Relaxed crystal structures

RbSm2CuSe4 (Cmcm), relaxed in r2SCAN:
{"group": "Cmcm", "cell": {"a": 4.188, "b": 14.448, "c": 14.514}, "sites": [["Rb", "4c", 0, 0.1083, 0.25], ["Sm", "8f", 0, 0.3654, 0.0628], ["Cu", "4c", 0, 0.8373, 0.25], ["Se", "4a", 0, 0, 0], ["Se", "4c", 0, 0.4285, 0.25], ["Se", "8f", 0, 0.2626, 0.6125]]}

CsSm2CuSe4 (Cmcm), relaxed in r2SCAN:
{"group": "Cmcm", "cell": {"a": 4.214, "b": 14.777, "c": 14.604}, "sites": [["Cs", "4c", 0, 0.1064, 0.25], ["Sm", "8f", 0, 0.3657, 0.0616], ["Cu", "4c", 0, 0.8337, 0.25], ["Se", "4a", 0, 0, 0], ["Se", "4c", 0, 0.4206, 0.25], ["Se", "8f", 0, 0.2588, 0.6092]]}

KCu2TaSe4 (Ama2), relaxed in r2SCAN:
{"group": "Ama2", "cell": {"a": 7.746, "b": 19.123, "c": 5.673}, "sites": [["K", "4b", 0.25, 0.1829, 0], ["Cu", "4a", 0, 0, 0.2556], ["Cu", "4b", 0.25, 0.394, 0.2398], ["Ta", "4b", 0.25, 0.3916, 0.7398], ["Se", "4b", 0.25, 0.2901, 0.4897], ["Se", "4b", 0.25, 0.4971, 0.4936], ["Se", "8c", 0.0047, 0.1067, 0.4876]]}

RbCu2TaSe4 (Ama2), relaxed in r2SCAN:
{"group": "Ama2", "cell": {"a": 7.786, "b": 19.491, "c": 5.7}, "sites": [["Rb", "4b", 0.25, 0.183, 0], ["Cu", "4a", 0, 0, 0.2605], ["Cu", "4b", 0.25, 0.3961, 0.2458], ["Ta", "4b", 0.25, 0.3936, 0.746], ["Se", "4b", 0.25, 0.2944, 0.4952], ["Se", "4b", 0.25, 0.497, 0.5009], ["Se", "8c", 0.003, 0.1046, 0.4932]]}

KCu2NbSe4 (Ama2), relaxed in r2SCAN:
{"group": "Ama2", "cell": {"a": 7.727, "b": 19.107, "c": 5.677}, "sites": [["K", "4b", 0.25, 0.1825, 0], ["Cu", "4a", 0, 0, 0.2588], ["Cu", "4b", 0.25, 0.3944, 0.2425], ["Nb", "4b", 0.25, 0.391, 0.7426], ["Se", "4b", 0.25, 0.2899, 0.4885], ["Se", "4b", 0.25, 0.4971, 0.497], ["Se", "8c", 0.0053, 0.1062, 0.4921]]}

K2CuNbSe4 (Fddd), relaxed in r2SCAN:
{"group": "Fddd", "origin": 2, "cell": {"a": 5.732, "b": 13.639, "c": 24.152}, "sites": [["K", "16g", 0.125, 0.125, 0.4453], ["Cu", "8a", 0.125, 0.125, 0.125], ["Nb", "8b", 0.125, 0.125, 0.625], ["Se", "32h", 0.1206, 0.2725, 0.9319]]}

K2CuVSe4 (Fddd), relaxed in r2SCAN:
{"group": "Fddd", "origin": 2, "cell": {"a": 5.61, "b": 13.404, "c": 23.588}, "sites": [["K", "16g", 0.125, 0.125, 0.4447], ["Cu", "8a", 0.125, 0.125, 0.125], ["V", "8b", 0.125, 0.125, 0.625], ["Se", "32h", 0.1084, 0.2752, 0.9313]]}

LiLaSe2 (P21/c), relaxed in r2SCAN:
{"group": "P2_1/c", "cell": {"a": 7.245, "b": 7.702, "c": 7.199, "beta": 102.48}, "sites": [["La", "4e", 0.1971, 0.0601, 0.3101], ["Li", "4e", 0.3781, 0.6469, 0.403], ["Se", "4e", 0.0763, 0.7354, 0.5102], ["Se", "4e", 0.429, 0.1241, 0.7233]]}
